Relaxed structures: P42/mnm MgF2(110) on F-43m ZnTe(110)

4 cells of MgF2(110) on 3 of ZnTe(110), with [001] along [001]; the film is strained by +0.5% and −0.5% in the plane and +0.0% along its normal. The learned potential PET-MAD placed the film on the substrate, for up to three pairs of terminations. DFT then relaxed up to 6 Å on each side of the interface, with the rest of the substrate held and the rest of the film rigid, and the same atoms of each slab alone.

The interface (96 F, 48 Mg, 27 Te and 27 Zn atoms), relaxed in r2SCAN+rVV10:
198
Lattice="0 6.0853 0 -12.909 0 0 0 0 51.84" pbc="T T F"
Te -10.761 4.4 6.766
Te -6.458 4.4 6.766
Te -2.155 4.4 6.766
Zn -8.611 5.62 7.494
Zn -4.308 5.62 7.494
Zn -0.005 5.62 7.494
Zn -10.759 3.059 9.027
Zn -6.456 3.059 9.027
Zn -2.153 3.059 9.027
Te -8.609 1.528 9.131
Te -4.306 1.528 9.131
Te -0.003 1.528 9.131
Te -10.757 4.547 11.235
Te -6.454 4.547 11.235
Te -2.151 4.547 11.235
Zn -8.605 6.075 11.278
Zn -4.302 6.075 11.278
Zn 0.001 6.075 11.278
Te -8.606 1.521 13.401
Te -4.303 1.521 13.401
Te 0 1.521 13.401
Zn -10.758 3.043 13.401
Zn -6.455 3.043 13.401
Zn -2.151 3.043 13.401
Zn -8.606 0 15.552
Zn -4.303 0 15.552
Zn 0 0 15.552
Te -10.758 4.564 15.552
Te -6.455 4.564 15.552
Te -2.151 4.564 15.552
Te -8.606 1.521 17.704
Te -4.303 1.521 17.704
Te 0 1.521 17.704
Zn -10.758 3.043 17.704
Zn -6.455 3.043 17.704
Zn -2.151 3.043 17.704
Te -6.521 4.6 19.8
Te -2.091 4.601 19.799
Zn -4.307 6.008 19.764
Zn -12.847 0.053 19.91
Zn -8.674 0.055 19.911
Te -10.76 4.522 19.949
Te -4.309 1.664 21.717
Zn -6.533 3.055 21.916
Zn -2.084 3.054 21.912
Te -12.887 1.508 22.145
Te -8.639 1.507 22.148
Zn -10.763 3.106 22.233
Zn -4.31 5.768 23.235
Te -6.266 4.422 24.086
Te -2.355 4.421 24.081
Zn -8.449 5.787 24.099
Zn -0.174 5.787 24.094
Te -10.767 4.546 24.512
F -7.782 0.351 26.181
F -0.852 0.351 26.182
F -7.824 3.404 26.332
F -0.808 3.403 26.333
F -5.561 1.88 27.304
F -3.075 1.881 27.304
Mg -7.587 1.881 27.415
Mg -1.049 1.88 27.415
F -5.565 4.956 27.411
F -3.072 4.955 27.407
F -11.989 1.863 27.53
F -9.557 1.863 27.527
Mg -10.773 3.427 27.536
Mg -4.319 3.419 27.515
Mg -7.579 4.919 27.458
Mg -1.058 4.92 27.456
Mg -4.318 0.378 27.587
Mg -10.773 0.364 27.678
F -12.016 4.963 27.669
F -9.529 4.962 27.669
F -7.465 0.382 28.765
F -1.173 0.382 28.765
F -7.448 3.391 28.811
F -1.19 3.391 28.811
F -4.319 0.386 29.5
F -10.774 3.397 29.517
F -4.319 3.403 29.466
F -10.774 0.388 29.58
Mg -7.543 0.374 30.759
Mg -1.096 0.374 30.759
F -12.736 1.893 30.777
Mg -10.774 1.903 30.817
F -8.812 1.893 30.776
F -6.261 1.888 30.799
Mg -4.319 1.898 30.813
F -2.378 1.888 30.797
Mg -7.539 3.412 30.768
Mg -1.1 3.412 30.767
F -12.737 4.936 30.766
Mg -10.774 4.927 30.798
F -8.811 4.936 30.765
F -6.262 4.94 30.783
Mg -4.319 4.933 30.8
F -2.377 4.94 30.782
F -10.774 0.372 32.071
F -4.319 0.372 32.071
F -10.774 3.415 32.071
F -4.319 3.415 32.071
F -7.548 0.373 32.758
F -1.094 0.373 32.758
F -7.548 3.415 32.758
F -1.094 3.415 32.758
Mg -10.774 0.374 34.036
Mg -4.319 0.374 34.036
F -12.048 1.899 34.039
F -9.501 1.891 34.035
Mg -7.547 1.894 34.036
F -5.593 1.899 34.039
F -3.046 1.891 34.035
Mg -1.093 1.894 34.036
Mg -10.774 3.417 34.036
Mg -4.319 3.417 34.036
F -12.048 4.941 34.039
F -9.501 4.934 34.035
Mg -7.547 4.937 34.036
F -5.593 4.941 34.039
F -3.046 4.934 34.035
Mg -1.093 4.937 34.036
F -7.546 0.372 35.314
F -1.092 0.372 35.314
F -7.546 3.415 35.314
F -1.092 3.415 35.314
F -10.776 0.373 36.001
F -4.321 0.373 36.001
F -10.776 3.415 36.001
F -4.321 3.415 36.001
Mg -7.547 0.374 37.28
Mg -1.092 0.374 37.28
F -12.728 1.891 37.279
Mg -10.774 1.894 37.28
F -8.82 1.899 37.282
F -6.273 1.891 37.279
Mg -4.32 1.894 37.28
F -2.366 1.899 37.282
Mg -7.547 3.417 37.28
Mg -1.092 3.417 37.28
F -12.728 4.934 37.279
Mg -10.774 4.937 37.28
F -8.82 4.941 37.282
F -6.273 4.934 37.279
Mg -4.32 4.937 37.28
F -2.366 4.941 37.282
F -10.774 0.372 38.558
F -4.319 0.372 38.558
F -10.774 3.415 38.558
F -4.319 3.415 38.558
F -7.548 0.373 39.245
F -1.094 0.373 39.245
F -7.548 3.415 39.245
F -1.094 3.415 39.245
F -12.053 1.894 40.536
F -9.495 1.894 40.538
Mg -7.547 1.894 40.491
F -5.598 1.894 40.536
F -3.04 1.894 40.538
Mg -1.092 1.894 40.491
F -12.053 4.937 40.536
F -9.495 4.937 40.538
Mg -7.547 4.937 40.491
F -5.598 4.937 40.536
F -3.04 4.937 40.538
Mg -1.092 4.937 40.491
Mg -10.774 0.373 40.572
Mg -4.319 0.373 40.572
Mg -10.774 3.416 40.572
Mg -4.319 3.416 40.572
F -7.546 0.372 41.785
F -1.092 0.372 41.785
F -7.546 3.415 41.785
F -1.092 3.415 41.785
F -10.777 0.373 42.544
F -4.322 0.373 42.544
F -10.777 3.416 42.544
F -4.322 3.416 42.544
Mg -7.549 0.373 43.691
Mg -1.094 0.373 43.691
Mg -7.549 3.416 43.691
Mg -1.094 3.416 43.691
F -12.782 1.894 43.905
F -8.768 1.894 43.901
F -6.328 1.894 43.905
F -2.314 1.894 43.901
F -12.782 4.937 43.905
F -8.768 4.936 43.901
F -6.328 4.937 43.905
F -2.314 4.936 43.901
Mg -10.775 1.896 43.95
Mg -4.321 1.896 43.95
Mg -10.775 4.939 43.95
Mg -4.321 4.939 43.95
F -10.772 0.374 45.096
F -4.318 0.374 45.096
F -10.772 3.417 45.096
F -4.318 3.417 45.096

The strained slab of P42/mnm MgF2(110) alone (96 F and 48 Mg atoms), relaxed in r2SCAN+rVV10:
144
Lattice="0 6.0853 0 -12.909 0 0 0 0 32" pbc="T T F"
F -7.553 0.391 6.562
F -1.097 0.391 6.562
F -7.552 3.434 6.562
F -1.097 3.434 6.562
Mg -7.551 1.913 7.692
Mg -1.097 1.913 7.692
Mg -7.552 4.955 7.692
Mg -1.096 4.955 7.692
F -11.999 1.913 7.76
F -9.558 1.912 7.762
F -5.543 1.913 7.76
F -3.104 1.912 7.763
F -11.998 4.955 7.76
F -9.559 4.955 7.762
F -5.544 4.955 7.761
F -3.103 4.955 7.762
Mg -10.778 0.391 7.958
Mg -4.324 0.391 7.958
Mg -10.778 3.433 7.958
Mg -4.324 3.434 7.958
F -7.551 0.391 9.115
F -1.097 0.391 9.115
F -7.549 3.434 9.115
F -1.095 3.434 9.115
F -10.779 0.391 9.871
F -4.324 0.391 9.871
F -10.78 3.434 9.871
F -4.325 3.434 9.871
Mg -7.551 0.391 11.084
Mg -1.097 0.391 11.084
F -12.728 1.913 11.126
F -8.829 1.912 11.124
F -6.273 1.912 11.126
F -2.375 1.912 11.124
Mg -7.551 3.434 11.084
Mg -1.097 3.434 11.084
F -12.728 4.955 11.126
F -8.829 4.955 11.124
F -6.273 4.955 11.127
F -2.375 4.955 11.124
Mg -10.778 1.912 11.165
Mg -4.324 1.912 11.165
Mg -10.778 4.955 11.164
Mg -4.324 4.955 11.165
F -10.778 0.391 12.414
F -4.324 0.391 12.414
F -10.778 3.434 12.414
F -4.324 3.434 12.414
F -7.553 0.391 13.101
F -1.098 0.391 13.101
F -7.553 3.434 13.101
F -1.098 3.434 13.101
Mg -10.778 0.393 14.379
Mg -4.324 0.393 14.379
F -12.052 1.918 14.382
F -9.505 1.91 14.378
Mg -7.552 1.913 14.379
F -5.598 1.918 14.382
F -3.05 1.91 14.378
Mg -1.097 1.913 14.379
Mg -10.778 3.436 14.379
Mg -4.324 3.436 14.379
F -12.052 4.96 14.382
F -9.505 4.953 14.378
Mg -7.552 4.955 14.379
F -5.598 4.96 14.382
F -3.05 4.953 14.378
Mg -1.097 4.955 14.379
F -7.551 0.391 15.657
F -1.096 0.391 15.657
F -7.551 3.434 15.657
F -1.096 3.434 15.657
F -10.78 0.391 16.344
F -4.326 0.391 16.344
F -10.78 3.434 16.344
F -4.326 3.434 16.344
Mg -7.551 0.393 17.623
Mg -1.097 0.393 17.623
F -12.732 1.91 17.622
Mg -10.779 1.913 17.623
F -8.825 1.918 17.625
F -6.278 1.91 17.622
Mg -4.324 1.913 17.623
F -2.37 1.918 17.625
Mg -7.551 3.436 17.623
Mg -1.097 3.436 17.623
F -12.732 4.953 17.622
Mg -10.779 4.955 17.623
F -8.825 4.96 17.625
F -6.278 4.953 17.622
Mg -4.324 4.955 17.623
F -2.37 4.96 17.625
F -10.778 0.391 18.901
F -4.324 0.391 18.901
F -10.778 3.434 18.901
F -4.324 3.434 18.901
F -7.553 0.391 19.588
F -1.098 0.391 19.588
F -7.553 3.434 19.588
F -1.098 3.434 19.588
Mg -7.551 1.913 20.834
Mg -1.097 1.913 20.834
Mg -7.551 4.956 20.834
Mg -1.097 4.956 20.834
Mg -10.778 0.392 20.915
Mg -4.324 0.392 20.915
F -12.057 1.913 20.879
F -9.499 1.913 20.881
F -5.603 1.913 20.879
F -3.045 1.913 20.881
Mg -10.778 3.434 20.915
Mg -4.324 3.434 20.915
F -12.057 4.955 20.879
F -9.499 4.955 20.881
F -5.603 4.955 20.879
F -3.045 4.955 20.881
F -7.551 0.391 22.128
F -1.096 0.391 22.128
F -7.551 3.433 22.128
F -1.096 3.433 22.128
F -10.781 0.392 22.887
F -4.327 0.392 22.887
F -10.781 3.435 22.887
F -4.327 3.435 22.887
Mg -7.553 0.392 24.034
Mg -1.099 0.392 24.034
Mg -7.553 3.435 24.034
Mg -1.099 3.435 24.034
F -12.787 1.913 24.248
F -8.773 1.912 24.244
F -6.332 1.913 24.248
F -2.318 1.912 24.244
F -12.787 4.956 24.248
F -8.773 4.955 24.244
F -6.332 4.956 24.248
F -2.318 4.955 24.244
Mg -10.78 1.915 24.293
Mg -4.325 1.915 24.293
Mg -10.78 4.957 24.293
Mg -4.325 4.957 24.293
F -10.777 0.393 25.439
F -4.322 0.393 25.439
F -10.777 3.436 25.439
F -4.322 3.436 25.439
